Relaxed surfaces of LaAuZnAs2 (P3m1)

Miller indices refer to the conventional cell with roughly a = 4.4 Å, c = 7.0 Å. A slab's termination, or an adsorbate's site, needn't be the most stable one. Unless it was free, the lattice is the bulk crystal's, which may come from another functional.

A (11-20) slab with As2Au2 beyond the crystal's formula (22 As, 12 Au, 10 La and 10 Zn atoms), relaxed in r2SCAN:
54
Lattice="7.5226 0 0 0 13.9598 0 0 0 28.6695" pbc="T T F"
As 6.104 9.915 8.306
Au 0.686 10.771 9.138
As 2.4 5.29 9.631
As 2.53 12.436 9.663
Au 5.077 11.849 9.759
La 7.365 0.079 10.04
La 0.01 7.208 10.041
As 5.032 1.972 10.102
Au 4.8 4.778 10.286
As 5.017 8.902 10.252
Zn 2.803 3.017 10.59
Zn 2.836 10.075 10.609
Au 1.407 4.901 12.003
Au 1.344 11.882 12.031
La 3.748 0.068 12.088
As 6.401 5.349 12.118
As 6.275 12.243 12.097
As 1.202 1.868 12.179
Zn 6.206 2.694 12.18
La 3.775 7.007 12.152
As 1.271 8.876 12.229
Zn 6.279 9.716 12.29
La 0.002 0.046 14.335
As 5.004 1.918 14.335
Zn 2.498 2.64 14.335
Au 5.12 4.763 14.335
As 2.543 5.157 14.335
La 0.049 7.015 14.335
As 5.043 8.86 14.335
Zn 2.584 9.665 14.335
Au 5.04 11.89 14.335
As 2.487 12.18 14.335
As 1.271 8.876 16.441
Zn 6.279 9.716 16.38
As 1.202 1.868 16.491
Zn 6.206 2.694 16.49
La 3.775 7.007 16.518
La 3.748 0.068 16.582
As 6.401 5.349 16.551
Au 1.344 11.882 16.639
As 6.275 12.243 16.572
Au 1.407 4.901 16.667
Zn 2.803 3.017 18.08
Zn 2.836 10.075 18.06
Au 4.8 4.778 18.384
As 5.017 8.902 18.418
La 7.365 0.079 18.629
As 5.032 1.972 18.568
La 0.01 7.208 18.628
Au 5.077 11.849 18.91
As 2.4 5.29 19.039
As 2.53 12.436 19.007
Au 0.686 10.771 19.531
As 6.104 9.915 20.363

A (11-20) slab with As2Au2Zn2 beyond the crystal's formula (22 As, 12 Au, 10 La and 12 Zn atoms), relaxed in r2SCAN:
56
Lattice="7.5226 0 0 0 13.9598 0 0 0 28.6695" pbc="T T F"
As 6.093 12.193 6.97
Au 0.646 11.769 8.199
Zn 5.778 10.447 8.55
Au 4.527 12.771 8.824
As 2.675 5.186 9.733
As 2.409 11.975 9.902
La 7.241 13.921 10.034
As 4.871 1.725 10.058
La 0.238 6.878 10.144
As 5.317 8.708 10.108
Au 4.993 4.379 10.473
Zn 2.73 2.839 10.57
Zn 3.193 9.84 10.641
Au 1.574 4.694 12.091
La 3.993 6.874 12.145
Au 1.027 11.638 12.14
As 6.06 12.157 12.086
La 3.582 13.82 12.098
As 1.093 1.768 12.187
Zn 6.079 2.464 12.184
As 6.584 5.22 12.19
As 1.503 8.751 12.181
Zn 6.454 9.647 12.159
As 4.863 1.764 14.335
Zn 2.369 2.55 14.335
Au 5.329 4.5 14.335
As 2.786 5.09 14.335
La 0.264 6.921 14.335
As 5.295 8.764 14.335
Zn 2.817 9.551 14.335
Au 4.858 11.633 14.335
As 2.327 12.053 14.335
La 7.378 13.823 14.335
As 1.093 1.768 16.483
Zn 6.079 2.464 16.485
As 6.584 5.22 16.48
La 3.993 6.874 16.525
As 1.503 8.751 16.488
Zn 6.454 9.647 16.511
Au 1.027 11.638 16.53
Au 1.574 4.694 16.578
As 6.06 12.157 16.584
La 3.582 13.82 16.572
Zn 3.193 9.84 18.029
Zn 2.73 2.839 18.1
Au 4.993 4.379 18.196
La 0.238 6.878 18.526
As 4.871 1.725 18.612
As 5.317 8.708 18.562
La 7.241 13.921 18.636
As 2.409 11.975 18.768
As 2.675 5.186 18.937
Au 4.527 12.771 19.846
Zn 5.778 10.447 20.119
Au 0.646 11.769 20.47
As 6.093 12.193 21.7

A (11-20) slab with As6Au4Zn2 beyond the crystal's formula (22 As, 12 Au, 8 La and 10 Zn atoms), relaxed in r2SCAN:
52
Lattice="7.5226 0 0 0 13.9598 0 0 0 28.6695" pbc="T T F"
As 5.968 10.367 8.262
Au 0.66 10.967 9.012
As 2.691 5.222 9.772
Au 4.911 12.048 9.833
As 2.441 12.494 9.819
La 7.32 0.056 10.063
As 4.902 1.853 10.127
As 5.161 8.997 10.087
Au 4.927 4.398 10.641
Zn 2.953 10.085 10.593
Zn 2.655 2.961 10.655
Au 1.475 5.187 11.957
La 3.94 7.204 12.023
Au 1.186 11.73 12.077
As 6.147 12.229 12.144
La 3.636 0.087 12.208
As 1.103 1.836 12.218
Zn 6.18 2.668 12.232
As 6.517 5.382 12.219
As 1.425 8.946 12.214
Zn 6.456 9.664 12.151
La 7.392 0.045 14.335
As 4.918 1.925 14.335
Zn 2.386 2.702 14.335
Au 5.155 4.985 14.335
As 2.59 5.172 14.335
La 0.174 7.209 14.335
As 5.19 8.947 14.335
Zn 2.674 9.624 14.335
Au 4.864 11.734 14.335
As 2.355 12.201 14.335
Zn 6.18 2.668 16.438
La 3.636 0.087 16.461
As 1.103 1.836 16.452
As 6.517 5.382 16.45
As 1.425 8.946 16.455
Zn 6.456 9.664 16.519
As 6.147 12.229 16.525
La 3.94 7.204 16.646
Au 1.186 11.73 16.593
Au 1.475 5.187 16.713
Zn 2.655 2.961 18.014
Au 4.927 4.398 18.029
Zn 2.953 10.085 18.076
As 4.902 1.853 18.543
La 7.32 0.056 18.606
As 5.161 8.997 18.582
Au 4.911 12.048 18.837
As 2.691 5.222 18.897
As 2.441 12.494 18.851
Au 0.66 10.967 19.658
As 5.968 10.367 20.408

A (11-20) slab with As6Au4Zn4 beyond the crystal's formula (22 As, 12 Au, 8 La and 12 Zn atoms), relaxed in r2SCAN:
54
Lattice="7.5226 0 0 0 13.9598 0 0 0 28.6695" pbc="T T F"
As 6.079 12.304 7.084
Au 0.647 11.741 8.255
Zn 5.731 10.588 8.723
Au 4.592 13.049 8.929
As 2.731 5.033 9.758
As 2.426 12.074 9.943
As 4.806 1.619 10.08
As 5.294 8.741 10.09
La 7.364 13.922 10.11
Au 4.956 4.222 10.594
Zn 2.643 2.777 10.676
Zn 3.227 9.899 10.662
Au 1.547 5.025 11.955
La 4.039 7.005 12.049
Zn 6.504 9.54 12.097
As 6.104 12.137 12.117
As 6.583 5.093 12.213
As 1.569 8.785 12.215
Au 1.01 11.418 12.197
La 3.621 13.784 12.192
As 1.112 1.671 12.254
Zn 6.15 2.468 12.272
As 4.88 1.694 14.335
Zn 2.395 2.522 14.335
Au 5.22 4.797 14.335
As 2.662 4.996 14.335
La 0.265 7.014 14.335
As 5.329 8.763 14.335
Zn 2.812 9.424 14.335
Au 4.844 11.454 14.335
As 2.337 12.028 14.335
La 7.381 13.784 14.335
As 1.112 1.671 16.415
Zn 6.15 2.468 16.398
As 6.583 5.093 16.456
As 1.569 8.785 16.454
Au 1.01 11.418 16.473
La 3.621 13.784 16.478
La 4.039 7.005 16.62
Zn 6.504 9.54 16.572
As 6.104 12.137 16.552
Au 1.547 5.025 16.714
Zn 2.643 2.777 17.993
Zn 3.227 9.899 18.008
Au 4.956 4.222 18.076
As 4.806 1.619 18.59
As 5.294 8.741 18.579
La 7.364 13.922 18.56
As 2.426 12.074 18.727
As 2.731 5.033 18.911
Au 4.592 13.049 19.74
Zn 5.731 10.588 19.947
Au 0.647 11.741 20.415
As 6.079 12.304 21.585

A (11-20) slab with As2Zn2 beyond the crystal's formula (22 As, 10 Au, 10 La and 12 Zn atoms), relaxed in r2SCAN:
54
Lattice="7.5226 0 0 0 13.9598 0 0 0 28.6695" pbc="T T F"
As 1.323 10.124 8.329
Zn 6.663 10.415 9.264
As 2.218 12.141 9.529
As 2.529 5.175 9.681
Au 4.648 11.803 9.969
La 7.189 13.846 10.043
As 4.866 1.739 10.091
La 0.187 7.127 10.06
As 5.109 8.704 10.08
Zn 2.738 9.546 10.28
Au 4.863 4.427 10.421
Zn 2.676 2.865 10.574
Au 1.354 11.706 11.932
Au 1.454 4.812 12.027
Zn 6.087 2.56 12.149
As 6.469 5.261 12.128
La 3.888 6.874 12.141
As 6.159 12 12.101
As 1.054 1.721 12.161
Zn 6.282 9.488 12.229
La 3.602 13.911 12.165
As 1.354 8.798 12.254
As 4.882 1.791 14.335
Zn 2.337 2.544 14.335
Au 5.215 4.614 14.335
As 2.634 5.022 14.335
La 0.136 6.906 14.335
As 5.1 8.719 14.335
Zn 2.665 9.535 14.335
Au 4.894 11.803 14.335
As 2.316 12.042 14.335
La 7.423 13.861 14.335
As 1.354 8.798 16.415
Zn 6.282 9.488 16.44
As 1.054 1.721 16.508
Zn 6.087 2.56 16.52
As 6.469 5.261 16.542
La 3.888 6.874 16.528
La 3.602 13.911 16.505
Au 1.454 4.812 16.642
As 6.159 12 16.569
Au 1.354 11.706 16.738
Zn 2.676 2.865 18.095
Au 4.863 4.427 18.249
Zn 2.738 9.546 18.39
As 4.866 1.739 18.579
La 0.187 7.127 18.61
As 5.109 8.704 18.59
La 7.189 13.846 18.626
Au 4.648 11.803 18.701
As 2.529 5.175 18.988
As 2.218 12.141 19.141
Zn 6.663 10.415 19.405
As 1.323 10.124 20.34

A (11-20) slab (12 As, 6 Au, 6 La and 6 Zn atoms), relaxed in r2SCAN:
30
Lattice="6.9799 0 0 0 7.5226 0 0 0 26.4979" pbc="T T F"
As 1.876 6.052 7.377
As 5.066 1.305 7.994
La 6.909 3.635 7.956
Au 2.087 0.948 8.051
Zn 4.056 6.595 8.397
Au 2.133 5.189 9.808
As 1.811 2.598 9.926
As 5.188 4.993 10.045
La 6.936 7.512 9.96
Zn 4.378 2.494 10.067
Au 2.264 1.295 12.095
As 1.889 6.263 12.134
As 5.191 1.255 12.206
La 0.084 3.775 12.208
Zn 4.404 6.267 12.211
La 0.084 0.014 14.29
Zn 4.404 2.506 14.287
As 5.191 5.016 14.292
As 1.889 2.501 14.364
Au 2.264 5.056 14.402
Zn 4.378 6.256 16.431
As 5.188 1.231 16.453
La 6.936 3.75 16.538
As 1.811 6.36 16.572
Au 2.133 1.428 16.69
Zn 4.056 2.833 18.101
Au 2.087 4.71 18.447
As 5.066 5.067 18.504
La 6.909 7.397 18.542
As 1.876 2.291 19.121

A (10-11) slab (10 As, 5 Au, 5 La and 5 Zn atoms), relaxed in r2SCAN+rVV10 with the first 12 atoms held:
25
Lattice="4.3204 0 0 2.1602 7.8815 0 0 0 30.8731" pbc="T T F"
As 4.32 6.449 11.965
La 2.16 4.327 12.238
As 4.32 2.104 12.455
Zn 2.16 0.809 13.174
Au 4.32 5.72 14.406
As 2.16 4.673 15.258
La 4.32 2.551 15.531
As 2.16 0.327 15.748
Zn 2.16 6.914 16.467
Au 2.16 3.944 17.699
As 4.32 2.897 18.551
La 2.16 0.775 18.824
As 4.32 0.177 8.402
Au 2.16 1.422 8.742
La 4.32 6.041 8.949
As 2.16 3.92 9.226
Zn 4.32 2.552 9.897
Au 2.16 7.454 10.935
As 2.16 6.466 18.983
Zn 4.32 5.191 19.631
Au 4.32 1.949 20.952
La 2.16 6.747 21.938
Zn 2.16 3.378 22.034
As 2.16 0.939 22.105
As 4.32 4.671 22.148

A (0001) slab (4 As, 2 Au, 2 La and 2 Zn atoms), relaxed in r2SCAN+rVV10 with the first 4 atoms held:
10
Lattice="4.3204 0 0 -2.1602 3.7416 0 0 0 27.4849" pbc="T T F"
As 2.16 1.247 12.211
Au 0 2.494 12.728
Zn 2.16 1.247 14.757
As 0 2.494 15.556
Zn 2.16 1.247 8.202
As 0 2.494 8.433
La 0 0 10.524
La 0 0 17.464
As 2.16 1.247 19.242
Au 0 2.494 19.501

A (10-12) slab (12 As, 6 Au, 6 La and 6 Zn atoms), relaxed in r2SCAN+rVV10 with the first 10 atoms held:
30
Lattice="4.3204 0 0 0 10.2038 0 0 0 29.2968" pbc="T T F"
As 2.16 7.255 12.907
Zn 0 5.798 13.169
Au 0 2.589 13.377
La 0 9.43 13.419
As 2.16 1.323 13.846
As 0 4.511 15.451
Zn 2.16 3.054 15.713
Au 2.16 10.049 15.921
La 2.16 6.686 15.963
As 0 8.783 16.39
As 2.16 2.386 7.835
La 0 4.613 8.28
As 2.16 6.737 8.34
Zn 0 1.279 8.401
Au 0 7.808 9.061
As 0 9.996 10.414
Au 2.16 5.413 10.599
Zn 2.16 8.398 10.571
La 2.16 2.004 10.916
As 0 4.133 11.271
As 2.16 1.807 17.966
Zn 0 0.404 18.217
Au 0 7.238 18.404
La 0 3.922 18.548
As 2.16 5.974 19.043
Zn 2.16 8.234 19.954
As 0 9.366 20.462
La 2.16 1.225 20.985
Au 2.16 4.322 20.974
As 0 3.146 21.542

A (10-13) slab (12 As, 6 Au, 6 La and 6 Zn atoms), relaxed in r2SCAN+rVV10 with the first 13 atoms held:
30
Lattice="4.3204 0 0 2.1602 13.1952 0 0 0 27.2431" pbc="T T F"
As 4.32 2.438 11.555
Zn 2.16 6.959 11.754
As 4.32 8.44 11.778
La 2.16 10.475 12.699
Au 4.32 0.588 13.306
As 4.32 12.45 13.522
Zn 4.32 3.776 13.721
As 2.16 5.257 13.745
La 4.32 7.292 14.666
Au 4.32 10.6 15.273
As 2.16 9.267 15.489
Zn 2.16 0.593 15.688
As 4.32 2.074 15.712
As 2.16 1.421 7.851
Zn 4.32 0.225 8.183
La 4.32 3.526 8.743
As 2.16 5.58 9.23
As 2.16 11.436 9.682
Au 4.32 6.497 10.113
Zn 4.32 10.284 10.073
La 2.16 0.481 10.79
Au 2.16 3.869 11.213
La 2.16 4.13 16.702
Zn 2.16 11.217 16.992
Au 2.16 7.303 17.095
As 4.32 6.113 17.508
As 4.32 12.218 17.708
La 4.32 1.021 18.583
Au 4.32 4.097 19.064
As 2.16 2.793 19.469
